Relaxed structures from a DFT study of the reaction SiH2* → SiH* + H* (decomposition of an adsorbed fragment; the group's H moves to a surface Si atom that is two bonds from its site) bridging the two atoms of one dimer (Si and Ge) on otherwise clean Si(001)-2×1

They can include metastable forms and reference structures, such as a clean host or a free molecule. Learned potentials proposed many of the starting structures, and made any amorphous part.

A slab (GeH34Si112), relaxed in r2SCAN+rVV10 with the first 64 atoms held:
147
Lattice="15.3748 0 0 0 15.3748 0 0 0 25" pbc="T T F"
H 1.922 0.789 6
H 5.766 0.789 6
H 9.609 0.789 6
H 13.453 0.789 6
H 1.922 3.055 6
H 5.766 3.055 6
H 9.609 3.055 6
H 13.453 3.055 6
H 1.922 4.633 6
H 5.766 4.633 6
H 9.609 4.633 6
H 13.453 4.633 6
H 1.922 6.899 6
H 5.766 6.899 6
H 9.609 6.899 6
H 13.453 6.899 6
H 1.922 8.476 6
H 5.766 8.476 6
H 9.609 8.476 6
H 13.453 8.476 6
H 1.922 10.742 6
H 5.766 10.742 6
H 9.609 10.742 6
H 13.453 10.742 6
H 1.922 12.32 6
H 5.766 12.32 6
H 9.609 12.32 6
H 13.453 12.32 6
H 1.922 14.586 6
H 5.766 14.586 6
H 9.609 14.586 6
H 13.453 14.586 6
Si 1.922 1.922 6.968
Si 5.766 1.922 6.968
Si 9.609 1.922 6.968
Si 13.453 1.922 6.968
Si 1.922 5.766 6.968
Si 5.766 5.766 6.968
Si 9.609 5.766 6.968
Si 13.453 5.766 6.968
Si 1.922 9.609 6.968
Si 5.766 9.609 6.968
Si 9.609 9.609 6.968
Si 13.453 9.609 6.968
Si 1.922 13.453 6.968
Si 5.766 13.453 6.968
Si 9.609 13.453 6.968
Si 13.453 13.453 6.968
Si 0 1.922 8.327
Si 3.844 1.922 8.327
Si 7.687 1.922 8.327
Si 11.531 1.922 8.327
Si 0 5.766 8.327
Si 3.844 5.766 8.327
Si 7.687 5.766 8.327
Si 11.531 5.766 8.327
Si 0 9.609 8.327
Si 3.844 9.609 8.327
Si 7.687 9.609 8.327
Si 11.531 9.609 8.327
Si 0 13.453 8.327
Si 3.844 13.453 8.327
Si 7.687 13.453 8.327
Si 11.531 13.453 8.327
Si 3.908 0 9.681
Si 7.672 0 9.685
Si 11.595 0 9.683
Si 15.357 0 9.687
Si 3.862 3.843 9.684
Si 7.627 3.843 9.683
Si 11.548 3.84 9.681
Si 15.315 3.841 9.679
Si 3.911 7.687 9.686
Si 7.667 7.687 9.686
Si 11.583 7.687 9.686
Si 15.356 7.687 9.688
Si 3.862 11.532 9.685
Si 7.627 11.532 9.683
Si 11.549 11.534 9.681
Si 15.315 11.533 9.679
Si 1.954 0.001 10.94
Si 9.642 -0.001 10.942
Si 1.892 3.843 10.939
Si 9.585 3.841 10.941
Si 1.953 7.687 10.941
Si 1.892 11.531 10.94
Si 9.585 11.532 10.941
Si 9.629 7.687 10.951
Si 5.793 0 11.14
Si 13.479 0.001 11.145
Si 5.739 3.844 11.14
Si 13.428 3.834 11.131
Si 13.472 7.687 11.142
Si 5.739 11.531 11.141
Si 13.428 11.541 11.131
Si 5.794 7.688 11.152
Si 1.92 1.923 12.267
Si 9.607 1.92 12.271
Si 1.922 5.764 12.268
Si 9.577 5.759 12.264
Si 1.923 9.61 12.268
Si 9.578 9.615 12.264
Si 1.921 13.453 12.266
Si 9.607 13.453 12.27
Si 5.762 1.921 12.547
Si 13.466 5.753 12.537
Si 13.466 9.622 12.536
Si 5.762 13.454 12.548
Si 13.449 1.922 12.556
Si 5.773 5.757 12.558
Si 5.774 9.618 12.558
Si 13.449 13.453 12.555
Si 3.736 1.817 13.802
Si 11.42 1.796 13.815
Si 0.106 2.031 13.805
Si 7.787 2.021 13.804
Si 0.109 5.651 13.806
Si 7.811 5.668 13.8
Si 11.42 5.757 13.756
Si 3.739 5.873 13.801
Si 3.74 9.503 13.803
Si 11.421 9.619 13.755
Si 0.109 9.719 13.804
Si 7.811 9.709 13.801
Si 0.106 13.345 13.802
Si 7.788 13.352 13.805
Si 3.735 13.561 13.803
Si 11.42 13.58 13.813
Si 0.993 0.001 14.532
Si 8.682 0 14.537
Si 2.85 3.846 14.536
Si 0.989 7.685 14.534
Si 2.855 11.531 14.539
Si 10.484 3.785 14.556
Si 10.485 11.591 14.555
Si 8.311 7.688 14.883
Ge 10.861 7.689 15.028
Si 3.214 0.002 15.262
Si 10.904 0 15.286
Si 0.626 3.84 15.273
Si 8.269 3.838 15.261
Si 3.213 7.688 15.262
Si 0.629 11.534 15.262
Si 8.271 11.536 15.264
Si 9.413 7.687 16.906
H 9.471 6.45 17.721
H 9.467 8.918 17.729

A slab (GeH36Si112), relaxed in r2SCAN+rVV10 with the first 64 atoms held:
149
Lattice="15.3748 0 0 0 15.3748 0 0 0 25" pbc="T T F"
H 1.922 0.789 6
H 5.766 0.789 6
H 9.609 0.789 6
H 13.453 0.789 6
H 1.922 3.055 6
H 5.766 3.055 6
H 9.609 3.055 6
H 13.453 3.055 6
H 1.922 4.633 6
H 5.766 4.633 6
H 9.609 4.633 6
H 13.453 4.633 6
H 1.922 6.899 6
H 5.766 6.899 6
H 9.609 6.899 6
H 13.453 6.899 6
H 1.922 8.476 6
H 5.766 8.476 6
H 9.609 8.476 6
H 13.453 8.476 6
H 1.922 10.742 6
H 5.766 10.742 6
H 9.609 10.742 6
H 13.453 10.742 6
H 1.922 12.32 6
H 5.766 12.32 6
H 9.609 12.32 6
H 13.453 12.32 6
H 1.922 14.586 6
H 5.766 14.586 6
H 9.609 14.586 6
H 13.453 14.586 6
Si 1.922 1.922 6.968
Si 5.766 1.922 6.968
Si 9.609 1.922 6.968
Si 13.453 1.922 6.968
Si 1.922 5.766 6.968
Si 5.766 5.766 6.968
Si 9.609 5.766 6.968
Si 13.453 5.766 6.968
Si 1.922 9.609 6.968
Si 5.766 9.609 6.968
Si 9.609 9.609 6.968
Si 13.453 9.609 6.968
Si 1.922 13.453 6.968
Si 5.766 13.453 6.968
Si 9.609 13.453 6.968
Si 13.453 13.453 6.968
Si 0 1.922 8.327
Si 3.844 1.922 8.327
Si 7.687 1.922 8.327
Si 11.531 1.922 8.327
Si 0 5.766 8.327
Si 3.844 5.766 8.327
Si 7.687 5.766 8.327
Si 11.531 5.766 8.327
Si 0 9.609 8.327
Si 3.844 9.609 8.327
Si 7.687 9.609 8.327
Si 11.531 9.609 8.327
Si 0 13.453 8.327
Si 3.844 13.453 8.327
Si 7.687 13.453 8.327
Si 11.531 13.453 8.327
Si 7.673 -0.001 9.686
Si 11.587 0 9.688
Si 15.353 0 9.687
Si 3.861 3.843 9.684
Si 7.632 3.844 9.679
Si 11.558 3.842 9.676
Si 15.316 3.842 9.678
Si 3.906 7.689 9.683
Si 7.669 7.687 9.688
Si 11.577 7.686 9.692
Si 15.352 7.688 9.689
Si 3.865 11.532 9.686
Si 7.628 11.532 9.683
Si 11.549 11.535 9.681
Si 15.317 11.534 9.678
Si 3.903 15.373 9.678
Si 1.95 -0.001 10.939
Si 1.893 3.843 10.94
Si 9.593 3.848 10.928
Si 1.951 7.689 10.94
Si 1.894 11.531 10.939
Si 9.585 11.532 10.942
Si 9.633 0.005 10.957
Si 9.624 7.678 10.967
Si 13.476 0.003 11.147
Si 5.743 3.844 11.133
Si 13.434 3.835 11.132
Si 5.791 7.693 11.144
Si 13.469 7.686 11.144
Si 5.742 11.529 11.144
Si 13.43 11.541 11.129
Si 5.789 15.366 11.131
Si 1.92 1.92 12.266
Si 9.639 1.938 12.257
Si 9.607 5.747 12.272
Si 1.922 5.766 12.267
Si 1.924 9.611 12.269
Si 9.58 9.616 12.267
Si 1.922 13.453 12.266
Si 9.607 13.45 12.281
Si 5.752 1.914 12.528
Si 5.761 5.762 12.542
Si 13.458 5.754 12.541
Si 13.467 9.625 12.533
Si 13.443 1.922 12.557
Si 5.777 9.616 12.561
Si 5.766 13.453 12.552
Si 13.453 13.452 12.554
Si 7.792 1.95 13.75
Si 3.736 1.812 13.8
Si 11.405 1.864 13.799
Si 0.102 2.027 13.8
Si 0.105 5.655 13.8
Si 7.8 5.728 13.772
Si 11.416 5.713 13.761
Si 3.738 5.875 13.801
Si 3.742 9.503 13.802
Si 11.426 9.623 13.757
Si 0.109 9.721 13.804
Si 7.816 9.707 13.805
Si 0.109 13.344 13.803
Si 7.788 13.337 13.821
Si 3.737 13.559 13.802
Si 11.427 13.572 13.82
Si 0.991 0.001 14.536
Si 2.857 3.845 14.533
Si 0.985 7.686 14.534
Si 2.854 11.53 14.537
Si 8.725 15.34 14.537
Si 10.485 11.588 14.565
Si 8.344 7.701 14.895
Si 8.436 3.828 15.016
Si 10.84 3.806 15.005
Ge 10.898 7.675 15.007
Si 10.936 0.028 15.244
Si 3.215 -0.001 15.261
Si 0.634 3.841 15.255
Si 3.21 7.689 15.258
Si 0.631 11.533 15.267
Si 8.268 11.525 15.279
H 7.872 3.802 16.397
H 11.368 3.83 16.4
Si 9.475 7.668 16.9
H 9.511 6.41 17.686
H 9.512 8.879 17.753

A slab (GeH34Si112), relaxed in r2SCAN+rVV10 with the first 64 atoms held:
147
Lattice="15.3748 0 0 0 15.3748 0 0 0 25" pbc="T T F"
H 1.922 0.789 6
H 5.766 0.789 6
H 9.609 0.789 6
H 13.453 0.789 6
H 1.922 3.055 6
H 5.766 3.055 6
H 9.609 3.055 6
H 13.453 3.055 6
H 1.922 4.633 6
H 5.766 4.633 6
H 9.609 4.633 6
H 13.453 4.633 6
H 1.922 6.899 6
H 5.766 6.899 6
H 9.609 6.899 6
H 13.453 6.899 6
H 1.922 8.476 6
H 5.766 8.476 6
H 9.609 8.476 6
H 13.453 8.476 6
H 1.922 10.742 6
H 5.766 10.742 6
H 9.609 10.742 6
H 13.453 10.742 6
H 1.922 12.32 6
H 5.766 12.32 6
H 9.609 12.32 6
H 13.453 12.32 6
H 1.922 14.586 6
H 5.766 14.586 6
H 9.609 14.586 6
H 13.453 14.586 6
Si 1.922 1.922 6.968
Si 5.766 1.922 6.968
Si 9.609 1.922 6.968
Si 13.453 1.922 6.968
Si 1.922 5.766 6.968
Si 5.766 5.766 6.968
Si 9.609 5.766 6.968
Si 13.453 5.766 6.968
Si 1.922 9.609 6.968
Si 5.766 9.609 6.968
Si 9.609 9.609 6.968
Si 13.453 9.609 6.968
Si 1.922 13.453 6.968
Si 5.766 13.453 6.968
Si 9.609 13.453 6.968
Si 13.453 13.453 6.968
Si 0 1.922 8.327
Si 3.844 1.922 8.327
Si 7.687 1.922 8.327
Si 11.531 1.922 8.327
Si 0 5.766 8.327
Si 3.844 5.766 8.327
Si 7.687 5.766 8.327
Si 11.531 5.766 8.327
Si 0 9.609 8.327
Si 3.844 9.609 8.327
Si 7.687 9.609 8.327
Si 11.531 9.609 8.327
Si 0 13.453 8.327
Si 3.844 13.453 8.327
Si 7.687 13.453 8.327
Si 11.531 13.453 8.327
Si 7.67 -0.001 9.685
Si 11.587 0.001 9.688
Si 15.354 0 9.686
Si 3.864 3.843 9.683
Si 7.639 3.845 9.686
Si 11.557 3.843 9.68
Si 15.319 3.841 9.676
Si 3.904 7.689 9.679
Si 7.668 7.689 9.686
Si 11.577 7.686 9.69
Si 15.355 7.688 9.684
Si 3.863 11.533 9.684
Si 7.632 11.528 9.69
Si 11.542 11.53 9.689
Si 15.318 11.535 9.674
Si 3.901 15.373 9.677
Si 1.95 0 10.939
Si 1.895 3.843 10.939
Si 9.599 3.85 10.946
Si 1.951 7.688 10.938
Si 1.893 11.533 10.938
Si 9.632 0.004 10.955
Si 9.623 7.681 10.964
Si 9.581 11.514 10.97
Si 13.477 0.004 11.145
Si 5.744 3.843 11.133
Si 13.438 3.835 11.129
Si 5.786 7.695 11.135
Si 13.474 7.689 11.135
Si 5.739 11.534 11.14
Si 13.434 11.546 11.123
Si 5.786 15.367 11.129
Si 1.921 1.921 12.266
Si 9.639 1.935 12.269
Si 1.925 5.766 12.264
Si 9.607 5.761 12.284
Si 1.925 9.611 12.264
Si 9.585 9.583 12.312
Si 1.92 13.453 12.266
Si 9.608 13.451 12.279
Si 5.75 1.911 12.528
Si 5.757 5.766 12.532
Si 13.472 5.757 12.527
Si 5.767 9.618 12.548
Si 13.481 9.629 12.517
Si 13.45 1.924 12.555
Si 5.763 13.456 12.551
Si 13.453 13.454 12.551
Si 3.735 1.812 13.801
Si 11.419 1.855 13.805
Si 0.106 2.031 13.8
Si 7.785 1.951 13.754
Si 0.111 5.655 13.798
Si 7.784 5.748 13.77
Si 11.444 5.738 13.758
Si 3.74 5.876 13.797
Si 3.739 9.505 13.797
Si 11.469 9.617 13.771
Si 0.113 9.723 13.799
Si 7.778 9.68 13.823
Si 0.106 13.347 13.803
Si 7.786 13.341 13.815
Si 3.734 13.561 13.803
Si 11.428 13.568 13.813
Si 0.985 0.003 14.54
Si 2.858 3.845 14.533
Si 0.989 7.688 14.53
Si 2.851 11.531 14.536
Si 8.724 15.342 14.539
Si 10.503 11.575 14.555
Si 10.813 3.82 14.927
Si 8.425 3.843 15.002
Si 8.283 7.694 14.964
Ge 10.936 7.672 15.052
Si 10.939 0.017 15.243
Si 8.285 11.52 15.246
Si 3.21 -0.001 15.261
Si 0.634 3.843 15.259
Si 3.214 7.691 15.255
Si 0.626 11.533 15.263
H 7.876 3.816 16.387
Si 9.497 7.673 16.947
H 9.503 9.183 17.095

A slab (GeH34Si112), relaxed in r2SCAN+rVV10 with the first 64 atoms held:
147
Lattice="15.3748 0 0 0 15.3748 0 0 0 25" pbc="T T F"
H 1.922 0.789 6
H 5.766 0.789 6
H 9.609 0.789 6
H 13.453 0.789 6
H 1.922 3.055 6
H 5.766 3.055 6
H 9.609 3.055 6
H 13.453 3.055 6
H 1.922 4.633 6
H 5.766 4.633 6
H 9.609 4.633 6
H 13.453 4.633 6
H 1.922 6.899 6
H 5.766 6.899 6
H 9.609 6.899 6
H 13.453 6.899 6
H 1.922 8.476 6
H 5.766 8.476 6
H 9.609 8.476 6
H 13.453 8.476 6
H 1.922 10.742 6
H 5.766 10.742 6
H 9.609 10.742 6
H 13.453 10.742 6
H 1.922 12.32 6
H 5.766 12.32 6
H 9.609 12.32 6
H 13.453 12.32 6
H 1.922 14.586 6
H 5.766 14.586 6
H 9.609 14.586 6
H 13.453 14.586 6
Si 1.922 1.922 6.968
Si 5.766 1.922 6.968
Si 9.609 1.922 6.968
Si 13.453 1.922 6.968
Si 1.922 5.766 6.968
Si 5.766 5.766 6.968
Si 9.609 5.766 6.968
Si 13.453 5.766 6.968
Si 1.922 9.609 6.968
Si 5.766 9.609 6.968
Si 9.609 9.609 6.968
Si 13.453 9.609 6.968
Si 1.922 13.453 6.968
Si 5.766 13.453 6.968
Si 9.609 13.453 6.968
Si 13.453 13.453 6.968
Si 0 1.922 8.327
Si 3.844 1.922 8.327
Si 7.687 1.922 8.327
Si 11.531 1.922 8.327
Si 0 5.766 8.327
Si 3.844 5.766 8.327
Si 7.687 5.766 8.327
Si 11.531 5.766 8.327
Si 0 9.609 8.327
Si 3.844 9.609 8.327
Si 7.687 9.609 8.327
Si 11.531 9.609 8.327
Si 0 13.453 8.327
Si 3.844 13.453 8.327
Si 7.687 13.453 8.327
Si 11.531 13.453 8.327
Si 3.892 0 9.675
Si 11.566 0 9.695
Si 15.342 -0.001 9.693
Si 3.871 3.84 9.685
Si 7.648 3.848 9.695
Si 11.56 3.85 9.684
Si 15.331 3.84 9.667
Si 3.889 7.687 9.671
Si 7.66 7.689 9.683
Si 11.568 7.687 9.696
Si 15.342 7.685 9.688
Si 3.876 11.534 9.686
Si 7.655 11.531 9.699
Si 11.565 11.529 9.679
Si 15.333 11.533 9.669
Si 7.65 15.373 9.678
Si 1.9 3.839 10.938
Si 1.941 7.686 10.936
Si 1.904 11.532 10.937
Si 1.943 15.372 10.94
Si 9.61 3.866 10.969
Si 9.608 7.706 10.969
Si 9.625 11.544 10.966
Si 9.598 15.373 10.952
Si 5.752 3.829 11.139
Si 13.455 3.826 11.112
Si 5.77 7.691 11.116
Si 13.46 7.677 11.149
Si 5.755 11.546 11.144
Si 13.456 11.536 11.111
Si 5.769 15.37 11.127
Si 13.456 15.367 11.152
Si 1.92 1.919 12.267
Si 9.603 1.929 12.271
Si 1.92 5.763 12.26
Si 9.626 5.805 12.317
Si 1.924 9.609 12.26
Si 9.607 9.619 12.303
Si 1.922 13.451 12.269
Si 9.584 13.461 12.296
Si 5.764 1.906 12.547
Si 13.455 1.923 12.544
Si 13.472 5.727 12.528
Si 5.731 5.764 12.512
Si 5.746 9.609 12.521
Si 13.475 9.626 12.516
Si 13.455 13.435 12.548
Si 5.774 13.469 12.558
Si 3.738 1.805 13.801
Si 7.787 1.794 13.806
Si 0.105 2.026 13.8
Si 11.423 1.991 13.787
Si 0.111 5.642 13.798
Si 11.465 5.616 13.791
Si 7.731 5.792 13.787
Si 3.728 5.873 13.796
Si 3.735 9.502 13.793
Si 0.11 9.72 13.793
Si 7.761 9.658 13.767
Si 11.465 9.683 13.766
Si 0.106 13.333 13.802
Si 11.435 13.345 13.811
Si 7.799 13.511 13.809
Si 3.741 13.565 13.8
Si 2.859 3.836 14.531
Si 8.69 3.807 14.539
Si 0.981 7.682 14.523
Si 2.858 11.535 14.531
Si 10.52 15.348 14.531
Si 0.98 15.367 14.534
Ge 11.036 7.673 14.917
Si 8.309 7.729 14.959
Si 8.377 11.56 14.994
Si 10.789 11.493 15.104
Si 10.909 3.81 15.217
Si 8.303 15.351 15.241
Si 0.638 3.835 15.262
Si 3.206 7.689 15.252
Si 0.635 11.524 15.263
Si 3.202 15.371 15.26
H 7.805 11.53 16.371
Si 9.638 7.725 16.838
H 9.585 6.219 17.019

A slab (GeH34Si112), relaxed in r2SCAN+rVV10 with the first 64 atoms held:
147
Lattice="15.3748 0 0 0 15.3748 0 0 0 25" pbc="T T F"
H 1.922 0.789 6
H 5.766 0.789 6
H 9.609 0.789 6
H 13.453 0.789 6
H 1.922 3.055 6
H 5.766 3.055 6
H 9.609 3.055 6
H 13.453 3.055 6
H 1.922 4.633 6
H 5.766 4.633 6
H 9.609 4.633 6
H 13.453 4.633 6
H 1.922 6.899 6
H 5.766 6.899 6
H 9.609 6.899 6
H 13.453 6.899 6
H 1.922 8.476 6
H 5.766 8.476 6
H 9.609 8.476 6
H 13.453 8.476 6
H 1.922 10.742 6
H 5.766 10.742 6
H 9.609 10.742 6
H 13.453 10.742 6
H 1.922 12.32 6
H 5.766 12.32 6
H 9.609 12.32 6
H 13.453 12.32 6
H 1.922 14.586 6
H 5.766 14.586 6
H 9.609 14.586 6
H 13.453 14.586 6
Si 1.922 1.922 6.968
Si 5.766 1.922 6.968
Si 9.609 1.922 6.968
Si 13.453 1.922 6.968
Si 1.922 5.766 6.968
Si 5.766 5.766 6.968
Si 9.609 5.766 6.968
Si 13.453 5.766 6.968
Si 1.922 9.609 6.968
Si 5.766 9.609 6.968
Si 9.609 9.609 6.968
Si 13.453 9.609 6.968
Si 1.922 13.453 6.968
Si 5.766 13.453 6.968
Si 9.609 13.453 6.968
Si 13.453 13.453 6.968
Si 0 1.922 8.327
Si 3.844 1.922 8.327
Si 7.687 1.922 8.327
Si 11.531 1.922 8.327
Si 0 5.766 8.327
Si 3.844 5.766 8.327
Si 7.687 5.766 8.327
Si 11.531 5.766 8.327
Si 0 9.609 8.327
Si 3.844 9.609 8.327
Si 7.687 9.609 8.327
Si 11.531 9.609 8.327
Si 0 13.453 8.327
Si 3.844 13.453 8.327
Si 7.687 13.453 8.327
Si 11.531 13.453 8.327
Si 3.916 0.008 9.694
Si 7.668 0.006 9.697
Si 11.565 0.011 9.708
Si 3.852 3.833 9.673
Si 7.622 3.836 9.667
Si 11.567 3.828 9.665
Si 15.322 3.837 9.672
Si 3.904 7.695 9.674
Si 7.673 7.697 9.68
Si 11.604 7.7 9.671
Si 15.364 7.695 9.681
Si 3.857 11.533 9.686
Si 7.637 11.525 9.699
Si 11.54 11.525 9.698
Si 15.297 11.524 9.693
Si 15.355 15.372 9.683
Si 1.894 3.841 10.94
Si 9.592 3.798 10.886
Si 1.955 7.69 10.939
Si 9.651 7.73 10.918
Si 1.884 11.531 10.942
Si 1.952 15.372 10.939
Si 9.605 0.035 11.005
Si 9.588 11.509 10.989
Si 5.728 3.82 11.111
Si 13.445 3.824 11.12
Si 5.785 7.71 11.124
Si 13.488 7.701 11.13
Si 5.736 11.545 11.143
Si 13.476 15.36 11.139
Si 5.808 0.028 11.174
Si 13.404 11.505 11.171
Si 9.678 5.75 12.087
Si 1.928 1.919 12.265
Si 1.936 5.765 12.264
Si 1.907 9.609 12.269
Si 1.916 13.453 12.27
Si 9.595 13.455 12.28
Si 9.593 1.977 12.357
Si 9.589 9.582 12.359
Si 13.462 1.903 12.54
Si 5.729 5.749 12.458
Si 13.504 5.765 12.485
Si 5.794 1.963 12.611
Si 5.748 9.63 12.556
Si 13.415 9.574 12.612
Si 13.445 13.439 12.558
Si 5.76 13.468 12.56
Si 7.84 5.781 13.472
Si 11.446 5.723 13.599
Si 3.736 1.82 13.808
Si 11.44 1.834 13.795
Si 0.111 2.025 13.796
Si 0.117 5.657 13.791
Si 3.755 5.873 13.797
Si 3.723 9.506 13.801
Si 0.098 9.708 13.817
Si 7.759 9.75 13.841
Si 0.102 13.342 13.808
Si 7.788 13.399 13.811
Si 11.409 13.516 13.802
Si 3.729 13.565 13.809
Si 7.798 2.123 13.988
Si 11.378 9.471 13.952
Si 2.851 3.851 14.532
Si 1.001 7.681 14.539
Si 2.843 11.535 14.542
Si 0.989 15.373 14.539
Si 8.702 0.047 14.578
Si 10.482 11.517 14.596
Si 8.264 7.65 14.751
Si 10.989 3.846 14.882
Si 8.641 4.218 15.036
Ge 10.727 7.402 15.146
Si 10.919 15.367 15.201
Si 3.213 0.004 15.268
Si 0.627 3.845 15.254
Si 3.228 7.685 15.26
Si 0.621 11.529 15.27
Si 8.265 11.579 15.267
H 11.55 3.989 16.26
Si 8.859 6.248 16.486
H 8.917 6.371 17.977

A slab (GeH34Si112), relaxed in r2SCAN+rVV10 with the first 64 atoms held:
147
Lattice="15.3748 0 0 0 15.3748 0 0 0 25" pbc="T T F"
H 1.922 0.789 6
H 5.766 0.789 6
H 9.609 0.789 6
H 13.453 0.789 6
H 1.922 3.055 6
H 5.766 3.055 6
H 9.609 3.055 6
H 13.453 3.055 6
H 1.922 4.633 6
H 5.766 4.633 6
H 9.609 4.633 6
H 13.453 4.633 6
H 1.922 6.899 6
H 5.766 6.899 6
H 9.609 6.899 6
H 13.453 6.899 6
H 1.922 8.476 6
H 5.766 8.476 6
H 9.609 8.476 6
H 13.453 8.476 6
H 1.922 10.742 6
H 5.766 10.742 6
H 9.609 10.742 6
H 13.453 10.742 6
H 1.922 12.32 6
H 5.766 12.32 6
H 9.609 12.32 6
H 13.453 12.32 6
H 1.922 14.586 6
H 5.766 14.586 6
H 9.609 14.586 6
H 13.453 14.586 6
Si 1.922 1.922 6.968
Si 5.766 1.922 6.968
Si 9.609 1.922 6.968
Si 13.453 1.922 6.968
Si 1.922 5.766 6.968
Si 5.766 5.766 6.968
Si 9.609 5.766 6.968
Si 13.453 5.766 6.968
Si 1.922 9.609 6.968
Si 5.766 9.609 6.968
Si 9.609 9.609 6.968
Si 13.453 9.609 6.968
Si 1.922 13.453 6.968
Si 5.766 13.453 6.968
Si 9.609 13.453 6.968
Si 13.453 13.453 6.968
Si 0 1.922 8.327
Si 3.844 1.922 8.327
Si 7.687 1.922 8.327
Si 11.531 1.922 8.327
Si 0 5.766 8.327
Si 3.844 5.766 8.327
Si 7.687 5.766 8.327
Si 11.531 5.766 8.327
Si 0 9.609 8.327
Si 3.844 9.609 8.327
Si 7.687 9.609 8.327
Si 11.531 9.609 8.327
Si 0 13.453 8.327
Si 3.844 13.453 8.327
Si 7.687 13.453 8.327
Si 11.531 13.453 8.327
Si 3.898 0.003 9.674
Si 7.668 -0.001 9.685
Si 15.353 0 9.686
Si 3.864 3.844 9.687
Si 7.626 3.846 9.684
Si 11.544 3.843 9.686
Si 15.316 3.841 9.677
Si 3.906 7.685 9.679
Si 7.673 7.689 9.692
Si 11.576 7.69 9.695
Si 15.359 7.685 9.684
Si 3.864 11.531 9.681
Si 7.638 11.529 9.685
Si 11.558 11.532 9.678
Si 15.321 11.534 9.675
Si 11.586 15.373 9.689
Si 1.948 0.002 10.939
Si 1.892 3.843 10.94
Si 9.579 3.861 10.949
Si 1.954 7.683 10.939
Si 1.897 11.531 10.937
Si 9.601 11.513 10.941
Si 9.631 0 10.957
Si 9.629 7.693 10.982
Si 5.78 0.014 11.124
Si 13.476 0.001 11.145
Si 5.74 3.849 11.145
Si 13.431 3.832 11.127
Si 5.787 7.677 11.137
Si 13.478 7.677 11.135
Si 5.742 11.529 11.131
Si 13.438 11.539 11.125
Si 1.917 1.922 12.267
Si 9.597 1.93 12.278
Si 1.928 5.763 12.27
Si 9.578 5.774 12.304
Si 1.928 9.608 12.262
Si 9.599 9.627 12.313
Si 9.621 13.429 12.262
Si 1.918 13.453 12.263
Si 5.762 1.924 12.549
Si 13.47 5.745 12.533
Si 5.754 9.605 12.531
Si 13.489 9.613 12.515
Si 5.732 13.467 12.514
Si 13.458 13.451 12.549
Si 13.449 1.924 12.553
Si 5.785 5.762 12.564
Si 7.757 13.428 13.741
Si 3.733 1.817 13.8
Si 11.417 1.824 13.807
Si 0.103 2.028 13.806
Si 7.777 2.057 13.822
Si 0.111 5.648 13.803
Si 7.805 5.706 13.842
Si 11.446 5.769 13.779
Si 3.747 5.872 13.802
Si 3.739 9.499 13.798
Si 7.764 9.593 13.793
Si 11.485 9.566 13.774
Si 0.119 9.715 13.795
Si 0.108 13.342 13.801
Si 11.427 13.537 13.798
Si 3.728 13.567 13.8
Si 0.989 -0.001 14.536
Si 8.692 0.041 14.527
Si 2.854 3.847 14.538
Si 0.991 7.68 14.532
Si 2.856 11.53 14.529
Si 10.483 3.817 14.56
Si 10.726 11.521 14.722
Si 8.29 7.678 15.03
Si 8.365 11.523 14.983
Ge 10.993 7.689 15.137
Si 10.909 15.367 15.232
Si 3.213 0.004 15.263
Si 0.63 3.839 15.268
Si 8.266 3.865 15.294
Si 3.214 7.685 15.258
Si 0.633 11.528 15.259
H 7.92 11.589 16.402
Si 9.485 7.942 17.001
H 9.488 6.447 17.284
